Relaxed structures: amorphous In61Zn29Sn10 oxide

A learned potential made each cell by melting and quenching, and DFT then relaxed it at 0 K.

A cell of the glass, with its volume free (In26O59Sn4Zn12), relaxed in r2SCAN+rVV10:
101
Lattice="10.9877 0 0 0 10.9877 0 0 0 10.9877" pbc="T T T"
O 3.977 1.438 0.008
Sn 5.38 10.823 0.069
O 1.438 3.572 0.168
O 7.042 9.576 0.158
In 8.102 2.5 0.342
O 0.333 6.162 0.362
Zn 4.647 7.324 0.614
In 2.077 9.708 0.781
In 7.059 5.227 0.87
O 4.223 9.265 0.925
O 8.842 0.785 1.19
O 8.19 6.999 1.227
In 2.171 1.878 1.405
O 6.22 3.314 1.41
O 8.866 4.132 1.38
In 10.893 4.358 1.488
In 10.153 7.617 1.578
O 3.055 6.102 1.685
O 5.696 0.482 2.026
O 0.945 8.543 1.952
O 5.798 6.464 2.052
O 2.678 10.919 2.543
In 7.655 10.738 2.564
O 0.727 2.875 2.725
O 3.477 2.991 2.691
O 9.135 9.055 2.891
O 10.852 5.923 3.029
In 4.49 9.835 3.02
In 5.418 2.441 3.066
In 1.685 7.074 3.203
In 7.298 7.579 3.202
In 4.334 5.734 3.361
O 6.415 9.355 3.531
O 3.544 7.972 3.675
O 8.774 0.547 4.108
In 2.093 3.389 4.22
O 5.48 4.209 4.286
Zn 2.07 10.255 4.327
Sn 10.076 10.043 4.434
O 2.473 5.518 4.528
O 0.719 8.73 4.549
O 8.347 6.433 4.583
O 6.149 1.506 4.745
O 0.604 0.381 4.769
In 10.075 5.028 4.773
O 5.694 6.793 4.825
O 8.376 3.814 4.971
O 3.893 10.109 5.196
Sn 6.881 5.193 5.289
In 8.097 1.828 5.592
In 4.153 7.92 5.7
O 2.989 2.179 5.768
O 0.649 3.789 5.771
O 9.024 9.195 5.907
In 4.72 0.815 6.053
O 10.632 6.349 6.305
Zn 0.539 8.291 6.374
In 0.976 1.489 6.515
O 9.85 1.166 6.68
In 1.692 5.602 6.683
O 2.326 7.685 6.821
In 8.822 7.375 7.03
O 6.688 0.082 7.102
O 3.867 5.344 7.078
O 7.316 5.769 7.142
Zn 8.636 10.317 7.448
O 7.696 2.74 7.536
O 4.877 8.018 7.633
In 3.56 3.464 7.728
O 1.772 10.753 7.786
O 4.545 1.682 7.987
O 10.56 8.47 7.979
Zn 5.957 9.531 8.038
O 1.73 2.507 8.306
Zn 6.471 1.554 8.42
Zn 9.418 1.834 8.404
O 7.679 8.687 8.38
In 8.186 4.534 8.607
In 3.067 8.594 8.641
Zn 4.866 6.124 8.742
O 1.199 5.438 8.781
Zn 0.256 10.132 8.928
O 9.516 0.033 9.085
O 8.996 6.401 9.174
In 2.833 0.866 9.262
O 4.444 10.206 9.298
Zn 0.557 3.629 9.382
In 0.027 7.123 9.52
O 9.663 3.273 9.594
O 4.07 4.275 9.689
O 1.438 8.829 9.916
O 3.537 7.02 9.975
O 6.973 3.962 10.125
Sn 7.818 7.851 10.241
O 6.629 1.248 10.277
O 6.199 6.664 10.254
Zn 5.168 3.041 10.708
In 2.477 5.382 10.746
O 9.674 8.629 10.71
Zn 8.945 10.476 10.817
O 1.441 0.503 10.884

A cell of the glass, with its volume free (In24O56Sn4Zn12), relaxed in r2SCAN+rVV10:
96
Lattice="10.7792 0 0 0 10.7792 0 0 0 10.7792" pbc="T T T"
In 7.522 7.828 0.076
Sn 4.66 5.188 0.222
O 9.475 0.599 0.386
In 10.465 8.923 0.37
O 5.478 7.114 0.547
O 0.701 4.186 0.745
O 3.929 9.548 0.665
Zn 8.078 4.666 0.77
In 2.28 10.753 0.839
In 10.129 2.512 0.931
In 5.325 2.352 0.992
O 3.062 6.238 0.956
O 6.686 9.531 1.061
In 1.061 6.056 1.585
In 2.277 3.115 1.701
O 8.998 8.475 1.686
Zn 8.093 10.693 1.661
O 7.587 6.164 1.928
O 3.512 1.418 1.977
O 4.835 4.247 2.062
O 0.734 9.97 2.054
O 8.628 3.399 2.38
In 5.386 8.475 2.357
O 6.275 1.27 2.503
O 0.486 2.338 2.768
O 10.339 5.972 3.046
Zn 3.414 5.978 3.142
O 2.179 4.524 3.227
Sn 8.767 7.218 3.239
In 6.32 5.154 3.27
O 2.176 7.495 3.255
O 8.827 0.449 3.493
Zn 0.73 8.612 3.577
In 0.184 0.533 3.717
O 5.048 6.78 3.704
O 7.153 8.527 3.73
O 4.324 9.601 3.703
In 4.55 0.834 3.832
In 10.243 4.004 3.77
In 7.459 2.118 4.012
O 9.849 8.459 4.525
O 6.21 3.739 4.733
O 7.891 6.069 4.686
Zn 8.249 9.875 4.669
O 1.62 10.121 4.755
Zn 2.433 3.776 5.024
In 3.077 8.56 5.028
O 3.156 1.858 5.134
O 8.87 3.125 5.189
O 5.974 1.15 5.391
In 6.505 7.597 5.527
O 0.275 1.444 5.583
O 0.59 4.22 5.585
O 3.744 4.493 6.231
In 7.596 4.557 6.213
O 4.705 8.137 6.301
O 2.201 7.129 6.377
O 7.931 9.055 6.4
Sn 1.92 0.764 6.483
In 4.877 2.714 6.483
Zn 9.834 8.381 6.551
Zn 0.917 5.712 6.716
In 10.188 2.854 6.86
O 6.357 6.119 6.978
O 2.864 9.944 7.118
In 4.029 6.27 7.286
O 0.048 9.883 7.405
O 6.481 3.415 7.688
O 9.14 4.444 7.654
O 10.609 7.023 7.73
O 3.287 1.969 7.826
Zn 4.436 9.247 7.911
O 0.74 1.779 8.132
In 1.456 8.463 8.122
O 8.66 1.142 8.187
In 7.715 10.063 8.192
O 1.199 4.577 8.527
Zn 6.641 5.407 8.775
O 3.295 7.807 8.81
O 5.988 9.315 8.934
O 4.721 5.446 9.06
In 10.41 0.305 9.164
Sn 2.147 2.942 9.188
In 7.493 2.567 9.277
In 10.109 5.506 9.285
O 8.88 9.109 9.649
O 8.089 6.104 9.857
O 1.185 9.771 9.969
O 6.105 1.278 10.175
O 9.112 3.554 10.219
Zn 5.472 10.311 10.526
O 1.424 1.728 10.744
O 3.524 3.424 10.668
O 6.389 3.985 10.726
O 0.178 6.94 10.703
Zn 3.627 7.809 10.654

A cell of the glass, with its volume free (In26O59Sn4Zn12), relaxed in r2SCAN+rVV10:
101
Lattice="10.9931 0 0 0 10.9931 0 0 0 10.9931" pbc="T T T"
O 9.313 4.975 0
O 3.446 0.683 0.074
O 8.748 0.37 0.154
O 0.867 7.122 0.165
Zn 4.895 5.099 0.437
In 10.638 8.737 0.381
O 4.558 3.228 0.469
Zn 6.151 7.626 0.534
O 4.24 8.465 0.623
O 7.424 3.481 0.844
O 1.018 4.01 0.99
O 1.153 10.301 1.235
In 7.241 1.529 1.333
O 3.247 6.061 1.306
In 4.809 10.491 1.272
O 6.717 9.428 1.368
In 10.284 0.391 1.574
O 6.275 6.091 1.71
In 1.051 5.89 1.833
In 8.244 5.156 1.932
Zn 4.455 2.79 2.315
O 9.842 9.323 2.253
In 3.43 7.928 2.483
O 10.006 6.344 2.566
O 5.568 1.121 2.662
In 0.795 2.995 2.736
O 8.485 0.701 2.765
O 3.735 9.927 2.988
In 2.054 0.085 3.114
O 2.743 2.15 3.089
O 9.633 3.459 3.101
O 1.442 7.55 3.139
In 7.678 9.696 3.223
O 0.143 1.152 3.338
Zn 5.363 6.023 3.418
O 4.77 4.17 3.753
O 1.294 4.726 3.879
Sn 10.73 8.434 3.864
O 7.681 5.546 4.087
O 6.189 8.383 4.052
In 10.018 5.134 4.309
O 3.928 7.051 4.318
In 8.946 1.856 4.468
O 0.999 9.891 4.505
O 8.907 8.658 4.605
In 5.773 1.026 4.848
O 7.111 2.631 4.823
In 3.092 3.47 4.887
Zn 7.469 7.265 4.956
In 1.985 6.533 5.12
O 7.525 10.884 5.131
Zn 6.476 4.349 5.17
O 10.865 6.902 5.288
Zn 4.691 8.808 5.257
O 2.013 1.802 5.76
O 4.337 10.697 5.753
In 0.551 0.313 6.033
O 4.639 2.419 6.061
O 9.542 4.537 6.178
O 9.929 1.583 6.29
O 2.768 4.951 6.346
In 8.444 9.713 6.596
O 2.378 7.852 6.68
O 5.755 5.265 6.779
O 7.965 7.629 6.849
O 10.496 9.688 6.806
Sn 3.418 1.075 7.058
In 9.699 6.384 7.079
O 5.126 7.994 7.098
Zn 3.832 6.489 7.204
Zn 10.154 3.189 7.373
Zn 5.202 3.624 7.575
O 1.809 0.094 7.875
In 0.99 8.767 7.963
In 6.562 6.715 8.227
Zn 2.36 4.366 8.273
O 4.698 0.365 8.48
O 3.517 2.709 8.496
O 0.562 3.917 8.491
In 4.55 9.328 8.548
O 8.117 10.575 8.46
O 8.356 5.554 8.567
O 10.879 7.085 8.556
O 6.253 2.896 9.03
O 3.425 5.834 9.033
O 9.146 2.78 9.156
In 9.672 0.699 9.262
O 2.652 8.996 9.386
O 6.118 8.399 9.614
O 10.965 9.933 9.639
Sn 7.654 4.106 9.863
Zn 9.571 6.582 9.911
Sn 4.735 1.864 9.98
O 6.22 5.599 10.061
In 1.744 10.971 10.202
In 7.525 9.809 10.339
In 10.846 3.554 10.365
In 2.848 7.183 10.459
O 0.194 1.485 10.693
O 8.748 8.098 10.757
O 6.085 0.574 10.853

A cell of the glass, with its volume free (In26O59Sn4Zn12), relaxed in r2SCAN+rVV10:
101
Lattice="10.9385 0 0 0 10.9385 0 0 0 10.9385" pbc="T T T"
In 6.784 3.43 0.035
Sn 1.375 3.127 0.12
In 9.247 5.626 0.164
Zn 1.892 7.968 0.243
Zn 10.58 0.868 0.618
O 4.807 3.229 0.622
O 6.569 9.161 0.753
O 9.178 10.53 0.768
O 6.997 1.447 0.988
O 3.627 8.139 1.009
O 2.442 1.777 1.1
O 8.869 7.472 1.232
O 8.197 4.172 1.343
O 2.503 4.544 1.284
O 4.602 0.038 1.578
O 10.873 2.658 1.57
O 0.952 7.533 2.048
O 10.364 5.398 2.14
O 0.463 0.142 2.259
Zn 4.018 3.311 2.445
Zn 7.171 8.193 2.379
Sn 6.26 0.494 2.602
In 1.436 5.499 2.724
In 3.905 9.238 2.672
Zn 0.955 9.354 2.691
Sn 9.522 3.643 2.778
Zn 9.442 10.9 2.808
In 1.273 1.768 3.241
In 9.996 7.253 3.174
O 7.618 10.124 3.259
O 5.255 4.425 3.425
O 9.064 1.796 3.525
O 5.375 7.88 3.512
O 3.238 2.087 3.79
O 0.528 3.7 3.92
O 8.148 7.487 4.013
O 10.302 9.344 4.041
O 6.041 1.764 4.077
O 2.28 9.182 4.097
O 4.851 10.465 4.097
O 8.58 4.325 4.441
O 2.615 5.719 4.407
In 4.752 6.083 4.481
In 6.598 3.581 4.859
O 0.056 6.497 5.057
Zn 2.079 7.5 5.106
O 0.429 1.047 5.172
Sn 4.316 1.17 5.216
In 8.455 9.446 5.173
Zn 8.074 6.129 5.371
In 5.323 8.99 5.495
In 9.382 2.115 5.592
In 1.058 4.604 5.749
In 0.792 9.964 5.811
O 6.272 5.415 5.881
O 4.002 7.471 5.952
O 8.405 0.377 6.3
O 7.04 8.446 6.333
O 2.871 0.243 6.381
O 5.123 2.59 6.401
O 2.489 3.267 6.505
O 5.503 10.897 6.621
O 7.78 3.1 6.752
O 9.776 8.945 6.787
O 1.577 8.319 6.894
In 1.368 1.678 7.084
O 10.636 3.102 7.057
In 10.656 7.12 7.201
O 8.57 6.264 7.297
O 1.329 5.75 7.508
In 6.723 1.478 7.661
O 0.35 0.014 7.769
In 3.981 3.552 7.906
In 6.875 4.873 7.903
In 3.208 7.063 7.887
Zn 8.029 8.058 7.894
Zn 9.351 10.665 7.954
In 4.126 10.492 8.142
O 4.624 5.493 8.283
O 4.395 8.57 8.812
In 9.666 2.981 8.941
O 5.894 3.161 8.933
O 8.409 1.257 9.049
O 2.896 0.822 9.201
O 8.376 9.358 9.231
Zn 0.935 5.682 9.41
O 5.624 0.413 9.468
Zn 1.213 10.858 9.523
O 2.689 3.702 9.597
O 8.193 4.414 9.576
O 10.268 6.959 9.592
O 0.277 1.734 9.928
O 2.529 6.617 9.929
O 10.849 4.335 10.266
In 7.396 10.808 10.537
In 3.959 5.099 10.622
In 5.253 8 10.654
In 9.771 8.713 10.726
O 0.788 9.438 10.665
O 5.788 6.01 10.847
In 4.156 1.29 10.888

A cell of the glass, with its volume free (In24O58Sn5Zn12), relaxed in r2SCAN+rVV10:
99
Lattice="10.824 0 0 0 10.824 0 0 0 10.824" pbc="T T T"
O 10.076 5.654 0.013
Sn 4.177 1.816 0.202
O 7.971 3.431 0.207
O 7.458 6.42 0.236
O 8.217 0.116 0.293
Zn 2.352 9.411 0.329
O 10.672 2.632 0.477
In 6.328 4.786 0.646
O 1.801 5.137 0.907
O 4.784 6.559 0.873
Zn 6.361 10.682 1.029
In 0.753 0.902 1.298
Zn 9.202 9.529 1.289
O 2.554 2.227 1.44
In 6.465 7.821 1.435
Zn 2.992 6.282 1.82
In 9.158 3.112 1.936
In 10.264 6.482 1.928
O 5.172 1.328 2.022
O 2.383 10.296 2.053
O 1.201 7.512 2.199
O 8.74 7.91 2.311
O 10.479 10.373 2.409
O 6.566 4.112 2.569
O 5.519 9.386 2.574
O 8.089 1.63 2.927
O 9.569 4.867 2.998
O 0.102 2.228 3.265
In 4.083 10.737 3.316
O 6.507 6.963 3.415
In 1.203 9.122 3.449
Sn 6.293 2.346 3.519
In 2.419 2.725 3.48
O 3.647 6.353 3.586
In 9.691 0.648 4.146
O 4.468 3.38 4.247
In 4.828 7.962 4.291
Zn 10.481 3.928 4.377
In 6.267 5.179 4.434
In 8.216 7.837 4.408
O 8.406 9.865 4.519
O 3.161 9.196 4.585
O 2.97 1.139 4.67
O 5.698 0.837 4.797
O 1.564 4.036 4.79
O 0.513 10.304 5.028
O 7.094 3.429 5.084
In 3.081 5.368 5.303
O 10.127 7.59 5.319
O 6.243 8.611 5.784
O 4.95 6.193 5.865
O 7.706 6.213 5.901
In 7.151 10.596 5.942
O 8.707 1.35 5.968
Zn 2.324 10.55 5.951
In 4.446 2.071 6.124
O 10.015 4.045 6.251
Zn 10.594 9.127 6.424
O 1.663 6.184 6.596
In 9.817 6.093 6.723
O 3.298 3.757 6.906
In 7.909 3.234 6.966
In 1.182 3.656 7.045
Sn 6.249 7.077 7.188
O 0.914 1.597 7.284
O 3.765 0.431 7.355
Zn 9.919 0.993 7.474
O 1.599 9.431 7.49
O 5.778 2.969 7.587
In 2.591 7.615 7.784
O 6.81 10.684 7.946
O 9.721 9.965 7.96
O 4.623 8.172 8.208
O 7.742 7.819 8.296
O 8.646 5.039 8.373
O 10.573 7.033 8.478
O 8.774 2.173 8.606
Sn 4.419 4.151 8.601
O 5.804 5.686 8.65
In 2.085 0.66 8.722
In 5.026 10.224 8.862
O 0.764 4.152 9.024
O 3.184 5.77 9.027
Zn 0.2 9.05 9.242
In 8.056 9.713 9.313
O 2.957 2.523 9.507
Sn 8.804 6.709 9.613
In 9.674 3.713 9.717
Zn 4.675 6.945 9.832
In 1.213 6.054 9.919
O 1.945 8.034 9.903
Zn 7.557 1.749 10.07
O 5.81 1.055 10.198
O 0.847 10.7 10.274
O 3.523 10.748 10.268
O 9.46 8.491 10.441
O 6.208 9.111 10.527
O 4.874 3.706 10.574
Zn 1.681 3.454 10.814

A cell of the glass, with its volume free (In26O59Sn4Zn12), relaxed in r2SCAN+rVV10:
101
Lattice="10.8865 0 0 0 10.8865 0 0 0 10.8865" pbc="T T T"
O 9.968 8.588 0.608
Zn 10.662 1.853 0.735
O 4.478 7.533 0.75
O 1.662 8.024 0.688
In 5.344 2.996 0.844
Zn 8.661 10.316 0.794
O 0.775 0.167 1.034
In 2.729 1.049 1.033
In 2.087 4.414 0.983
O 7.412 3.072 1.063
O 7.642 6.981 1.159
O 4.811 1.035 1.33
O 0.021 5.418 1.335
In 8.964 4.395 1.559
In 5.764 6.06 1.592
O 6.671 10.041 1.743
Sn 0.046 7.334 1.863
O 1.855 2.675 2.12
O 9.873 2.534 2.4
In 3.18 7.96 2.36
O 2.755 5.825 2.452
O 3.315 10.088 2.456
O 9.213 10.174 2.62
In 7.634 8.442 2.738
Zn 0.305 10.28 2.689
O 5.182 4.15 2.766
In 5.363 0.051 3.195
O 5.814 7.356 3.152
O 0.921 8.477 3.244
O 7.967 4.872 3.298
O 9.389 7.306 3.427
In 8.961 1.005 3.751
O 6.957 1.408 3.828
In 0.649 2.832 3.803
Zn 3.627 4.84 3.885
O 0.963 0.564 4.11
In 6.649 3.413 4.13
O 3.516 8.212 4.497
O 6.485 9.466 4.493
In 2.546 10.095 4.544
O 4.06 0.602 4.727
O 10.796 4.781 4.663
Sn 8.983 5.705 4.843
Zn 10.336 8.556 4.782
O 2.419 3.544 4.885
Sn 5.497 7.737 5.068
O 10.053 2.09 5.218
O 9.319 10.237 5.279
O 4.481 5.866 5.388
O 7.137 6.665 5.677
O 5.507 3.022 5.911
O 7.941 4.222 5.875
O 1.04 9.185 5.92
Zn 7.41 10.436 5.873
In 3.526 2.108 6.076
In 0.116 0.265 6.174
O 9.809 7.102 6.154
Zn 3.149 7.241 6.233
In 1.274 4.609 6.347
Zn 5.877 4.974 6.433
O 2.034 0.717 6.949
O 4.714 8.287 6.886
In 9.147 2.873 6.971
O 7.637 1.11 7.073
O 1.784 6.407 7.112
Zn 8.201 7.51 7.131
O 7.563 9.296 7.441
O 4.594 1.002 7.585
In 0.447 7.941 7.591
O 2.565 3.357 7.684
O 10.721 4.053 7.74
O 10.276 1.303 7.898
Sn 6.113 2.207 7.878
O 5.373 4.195 8.225
In 3.305 10.392 8.245
Zn 5.997 8.546 8.363
O 7.829 3.208 8.631
O 10.477 9.611 8.593
In 8.733 10.726 8.595
In 1.217 2.06 8.691
O 7.167 6.915 8.744
O 2.132 8.672 8.819
O 10.294 6.954 9.117
Zn 3.605 4.15 9.181
In 6.993 4.964 9.445
O 4.669 9.373 9.514
In 10.833 5.045 9.597
O 2.204 0.482 9.815
O 6.192 1.48 9.839
O 2.264 5.479 9.972
In 3.131 7.399 10.119
O 7.673 9.561 10.111
In 8.584 7.525 10.258
In 0.76 9.642 10.329
Zn 7.987 2.211 10.361
O 0.564 3.185 10.42
O 9.3 0.855 10.521
O 8.852 5.095 10.451
O 3.428 3.026 10.837
O 5.452 4.922 10.804
In 5.796 10.495 10.811
